Relaxed structures from a DFT study of an ordered monolayer of the thiol C6H6S (R-SH → RS* + H*, R = phenyl, H* on a surface anion) on bare Cu2O(111)

They can include metastable forms, forms that only their symmetry keeps from distorting, and reference structures, such as a clean host or a free molecule. Many lattices were held, and may come from another functional. Learned potentials proposed many of the starting structures, and made any amorphous part.

A slab (18 C, 32 Cu, 18 H, 16 O and 3 S atoms), relaxed in rev-vdW-DF2 with the first 24 atoms held:
87
Lattice="0 10.3618 0 -5.9824 0 0 0 0 36" pbc="T T F"
O -2.482 1.739 1
O -5.474 6.92 1
Cu -1.04 2.603 1.627
Cu -4.031 7.784 1.627
Cu -2.604 0.077 1.687
Cu -3.858 2.662 1.716
Cu -5.595 5.258 1.687
Cu -0.867 7.843 1.716
O -5.477 3.472 2.111
O -2.486 8.653 2.111
Cu -2.011 4.684 2.224
Cu -5.002 9.865 2.224
O -0.15 0.395 3.472
O -3.141 5.576 3.472
Cu -5.933 3.676 3.914
Cu -2.941 8.857 3.914
Cu -4.649 1.229 4.211
Cu -1.657 1.218 4.158
Cu -4.649 6.399 4.158
Cu -1.658 6.41 4.211
Cu -3.211 3.872 4.253
Cu -0.219 9.053 4.253
O -3.14 2.11 4.836
O -0.149 7.291 4.836
O -0.215 3.874 5.766
O -3.258 8.985 5.769
Cu -1.763 9.891 6.443
Cu -0.225 2.137 6.496
Cu -4.659 4.695 6.486
Cu -1.744 4.713 6.463
Cu -3.254 7.261 6.492
Cu -4.739 9.874 6.494
Cu -3.205 2.077 6.693
Cu -0.236 7.203 6.68
O -0.271 0.378 7.177
O -3.196 5.577 7.294
O -0.356 7.117 8.542
O -3.232 2.058 8.559
Cu -1.714 3.138 8.747
Cu -3.113 0.202 8.757
Cu -4.78 3.147 8.766
H -1.153 7.65 8.788
H -0.317 5.144 8.896
Cu -4.68 7.972 8.906
Cu -0.106 0.764 9.014
O -0.279 4.22 9.246
Cu -3.278 5.361 9.174
O -2.967 8.729 9.156
H -2.672 8.606 10.095
Cu -5.734 9.327 10.862
S -5.303 1.094 11.005
H -2.222 1.823 11.028
S -3.884 5.073 11.218
Cu -5.267 6.743 11.275
H -1.03 4.404 11.424
S -1.156 7.83 11.58
C -1.875 1.659 12.054
C -0.561 1.255 12.299
C -1.412 4.648 12.42
C -2.723 5.11 12.577
H -3.741 2.267 12.919
H -3.437 8.875 12.928
C -2.735 1.899 13.127
C -1.411 8.208 13.302
H -5.576 4.08 13.407
C -0.603 4.474 13.543
C -0.133 1.041 13.621
C -2.675 8.673 13.689
H -5.1 0.686 13.81
C -3.203 5.416 13.859
H -4.223 5.785 13.984
H -5.42 7.631 13.964
C -0.426 7.984 14.271
C -2.305 1.719 14.439
C -1.003 1.276 14.682
C -1.084 4.758 14.821
C -2.386 5.235 14.976
C -2.954 8.88 15.04
H -2.983 1.927 15.271
H -3.941 9.248 15.332
C -0.714 8.192 15.619
H -0.66 1.107 15.706
H -0.443 4.607 15.694
H -2.771 5.483 15.968
C -1.981 8.629 16.01
H -5.926 7.996 16.37
H -2.206 8.79 17.068

A slab (18 C, 32 Cu, 18 H, 16 O and 3 S atoms), relaxed in rev-vdW-DF2 with the first 24 atoms held:
87
Lattice="0 10.3618 0 -5.9824 0 0 0 0 36" pbc="T T F"
O -2.482 1.739 1
O -5.474 6.92 1
Cu -1.04 2.603 1.627
Cu -4.031 7.784 1.627
Cu -2.604 0.077 1.687
Cu -3.858 2.662 1.716
Cu -5.595 5.258 1.687
Cu -0.867 7.843 1.716
O -5.477 3.472 2.111
O -2.486 8.653 2.111
Cu -2.011 4.684 2.224
Cu -5.002 9.865 2.224
O -0.15 0.395 3.472
O -3.141 5.576 3.472
Cu -5.933 3.676 3.914
Cu -2.941 8.857 3.914
Cu -4.649 1.229 4.211
Cu -1.657 1.218 4.158
Cu -4.649 6.399 4.158
Cu -1.658 6.41 4.211
Cu -3.211 3.872 4.253
Cu -0.219 9.053 4.253
O -3.14 2.11 4.836
O -0.149 7.291 4.836
O -0.216 3.839 5.774
O -3.252 9.015 5.773
Cu -0.22 2.11 6.542
Cu -4.666 4.689 6.477
Cu -1.744 4.702 6.453
Cu -3.254 7.28 6.479
Cu -4.748 9.879 6.531
Cu -1.746 9.899 6.48
Cu -3.193 2.068 6.683
Cu -0.258 7.209 6.681
O -0.267 0.369 7.286
O -3.199 5.583 7.267
O -3.24 2.041 8.538
O -0.418 7.117 8.544
Cu -3.106 0.181 8.751
Cu -4.807 3.118 8.759
Cu -1.733 3.097 8.768
H -1.221 7.653 8.77
H -0.369 5.105 8.859
Cu -4.739 7.963 8.89
Cu -5.968 0.733 9.138
Cu -3.369 5.341 9.138
O -3.012 8.694 9.131
O -0.316 4.195 9.24
H -2.75 8.57 10.079
Cu -5.813 9.228 10.929
S -4.761 0.778 10.983
S -4.088 4.96 11.137
Cu -5.49 6.606 11.267
H -1.287 4.151 11.449
S -1.319 7.779 11.592
C -1.686 4.445 12.424
H -1.396 0.61 12.477
C -2.98 4.967 12.531
C -5.313 1.244 12.632
H -3.623 8.832 12.884
C -0.609 0.984 13.14
H -3.331 2.001 13.064
C -1.613 8.147 13.314
C -4.317 1.762 13.472
H -5.882 3.892 13.476
C -0.904 4.306 13.571
C -2.878 8.638 13.665
C -3.478 5.342 13.788
H -4.492 5.74 13.871
H -5.642 7.563 14.028
C -0.652 7.927 14.306
C -0.861 1.173 14.498
C -4.583 1.957 14.829
C -1.4 4.672 14.824
H -1.852 0.941 14.892
C -2.692 5.189 14.93
C -3.183 8.882 15.004
H -4.167 9.282 15.265
C -5.839 1.638 15.35
H -3.8 2.366 15.473
C -0.965 8.172 15.643
H -0.775 4.556 15.713
H -3.09 5.495 15.901
C -2.232 8.64 15.999
H -0.061 1.771 16.415
H -0.208 7.991 16.412
H -2.473 8.831 17.048

A slab (32 Cu and 16 O atoms), relaxed in rev-vdW-DF2 with the first 24 atoms held:
48
Lattice="0 10.3618 0 -5.9824 0 0 0 0 36" pbc="T T F"
O -2.482 1.739 1
O -5.474 6.92 1
Cu -1.04 2.603 1.627
Cu -4.031 7.784 1.627
Cu -2.604 0.077 1.687
Cu -3.858 2.662 1.716
Cu -5.595 5.258 1.687
Cu -0.867 7.843 1.716
O -5.477 3.472 2.111
O -2.486 8.653 2.111
Cu -2.011 4.684 2.224
Cu -5.002 9.865 2.224
O -0.15 0.395 3.472
O -3.141 5.576 3.472
Cu -5.933 3.676 3.914
Cu -2.941 8.857 3.914
Cu -4.649 1.229 4.211
Cu -1.657 1.218 4.158
Cu -4.649 6.399 4.158
Cu -1.658 6.41 4.211
Cu -3.211 3.872 4.253
Cu -0.219 9.053 4.253
O -3.14 2.11 4.836
O -0.149 7.291 4.836
O -0.281 3.881 5.749
O -3.291 9.041 5.751
Cu -0.247 2.113 6.357
Cu -4.716 4.748 6.361
Cu -1.767 9.885 6.431
Cu -1.774 4.725 6.489
Cu -3.278 7.327 6.498
Cu -4.765 9.922 6.49
Cu -3.459 2.212 6.696
Cu -0.355 7.338 6.684
O -0.292 0.413 7.165
O -3.253 5.599 7.208
Cu -1.401 1.266 8.464
O -4.024 2.427 8.507
O -0.619 7.469 8.532
Cu -4.417 5.644 8.73
Cu -4.984 8.29 8.945
Cu -2.146 8.459 8.92
Cu -3.75 0.637 8.968
Cu -5.588 3.292 9.072
Cu -2.511 3.302 9.145
Cu -0.808 5.738 9.154
O -3.609 9.299 9.587
O -1.049 4.091 9.879

A slab (6 C, 16 Cu, 6 H, 8 O and 1 S atoms), relaxed in rev-vdW-DF2 with the first 12 atoms held:
37
Lattice="2.9912 -5.1809 0 2.9912 5.1809 0 0 0 36" pbc="T T F"
O 3.5 1.739 1
Cu 1.951 -2.578 1.627
Cu 3.378 0.077 1.687
Cu 2.124 2.662 1.716
O 3.496 -1.709 2.111
Cu 0.98 -0.497 2.224
O 2.842 -4.786 3.472
Cu 3.041 -1.505 3.914
Cu 1.334 1.229 4.211
Cu 4.325 1.218 4.158
Cu 2.772 3.872 4.253
O 2.842 2.11 4.836
O 2.751 -1.325 5.769
Cu 2.736 -3.04 6.51
Cu 1.244 -0.483 6.462
Cu 4.255 -0.473 6.477
Cu 2.665 2.037 6.686
O 5.751 0.398 7.177
O 2.428 2.04 8.526
Cu 3.931 3.149 8.817
Cu 3.905 -2.159 8.928
Cu 5.702 0.453 9.058
O 2.439 -1.171 9.61
Cu 3.337 0.845 9.738
H 2.356 -1.407 10.564
S 4.988 0.283 11.095
H 3.434 2.591 11.979
C 2.423 -3.456 12.065
H 1.5 1.137 12.314
C 4.436 2.669 12.412
C 3.715 -3.329 12.601
C 1.744 -1.482 13.31
C 4.003 -2.301 13.501
H 0.967 -0.761 13.572
C 3.02 -1.377 13.864
H 2.017 2.958 13.92
H 3.252 -0.574 14.567

A slab (6 C, 16 Cu, 6 H, 8 O and 1 S atoms), relaxed in rev-vdW-DF2 with the first 12 atoms held:
37
Lattice="2.9912 -5.1809 0 2.9912 5.1809 0 0 0 36" pbc="T T F"
O 3.5 1.739 1
Cu 1.951 -2.578 1.627
Cu 3.378 0.077 1.687
Cu 2.124 2.662 1.716
O 3.496 -1.709 2.111
Cu 0.98 -0.497 2.224
O 2.842 -4.786 3.472
Cu 3.041 -1.505 3.914
Cu 1.334 1.229 4.211
Cu 4.325 1.218 4.158
Cu 2.772 3.872 4.253
O 2.842 2.11 4.836
O 2.739 -1.346 5.773
Cu 2.754 -3.071 6.494
Cu 1.259 -0.455 6.474
Cu 4.219 -0.479 6.534
Cu 2.778 2.206 6.686
O 5.742 0.38 7.208
O 2.607 2.335 8.518
Cu 2.428 0.483 8.848
Cu 3.967 -2.059 8.898
Cu 2.785 -4.66 9.092
O 2.419 -1.244 9.648
Cu 4.05 2.181 9.784
H 2.668 -1.116 10.592
S 5.113 0.828 11.141
H 1.928 0.504 11.928
C 3.229 -3.347 12.122
C 1.541 1.407 12.403
H 1.729 -1.84 12.534
C 2.752 -2.173 12.733
C 2.343 2.125 13.291
H 3.355 1.771 13.499
C 3.562 -1.456 13.616
C 4.856 -1.895 13.903
H 3.172 -0.549 14.085
H 2.498 3.847 14.594

A slab (6 C, 16 Cu, 6 H, 8 O and 1 S atoms), relaxed in rev-vdW-DF2 with the first 12 atoms held:
37
Lattice="2.9912 -5.1809 0 2.9912 5.1809 0 0 0 36" pbc="T T F"
O 3.5 1.739 1
Cu 1.951 -2.578 1.627
Cu 3.378 0.077 1.687
Cu 2.124 2.662 1.716
O 3.496 -1.709 2.111
Cu 0.98 -0.497 2.224
O 2.842 -4.786 3.472
Cu 3.041 -1.505 3.914
Cu 1.334 1.229 4.211
Cu 4.325 1.218 4.158
Cu 2.772 3.872 4.253
O 2.842 2.11 4.836
O 2.778 -1.346 5.788
Cu 1.296 -0.484 6.532
Cu 4.267 -0.495 6.542
Cu 2.793 -3.053 6.554
Cu 2.848 2.109 6.673
O 2.781 -4.8 7.217
O 2.866 2.142 8.514
Cu 2.834 -4.772 9.101
Cu 1.386 -2.164 9.105
Cu 4.339 -2.154 9.062
Cu 2.901 0.408 9.114
O 2.873 -1.3 9.877
H 2.926 -1.324 10.864
S 3.297 -4.582 11.171
H 2.203 3.216 12.01
C 4.856 0.169 12.138
C 4.577 -1.174 12.445
H 4.24 2.217 12.458
C 4.043 1.169 12.699
C 3.518 -1.504 13.296
H 3.315 -2.555 13.512
C 2.998 0.835 13.563
C 2.728 -0.501 13.866
H 2.387 1.628 13.998
H 1.903 -0.76 14.533

A slab (16 Cu and 8 O atoms), relaxed in rev-vdW-DF2 with the first 12 atoms held:
24
Lattice="2.9912 -5.1809 0 2.9912 5.1809 0 0 0 36" pbc="T T F"
O 3.5 1.739 1
Cu 1.951 -2.578 1.627
Cu 3.378 0.077 1.687
Cu 2.124 2.662 1.716
O 3.496 -1.709 2.111
Cu 0.98 -0.497 2.224
O 2.842 -4.786 3.472
Cu 3.041 -1.505 3.914
Cu 1.334 1.229 4.211
Cu 4.325 1.218 4.158
Cu 2.772 3.872 4.253
O 2.842 2.11 4.836
O 2.69 -1.298 5.746
Cu 2.698 -3.034 6.431
Cu 4.24 -0.449 6.373
Cu 1.206 -0.433 6.483
Cu 2.561 2.231 6.691
O 5.698 0.437 7.182
Cu 4.432 0.934 8.523
O 2.083 2.496 8.504
Cu 3.559 -1.708 8.994
Cu 3.675 3.3 9.03
Cu 2.1 0.729 9.079
O 2.079 -0.957 9.745
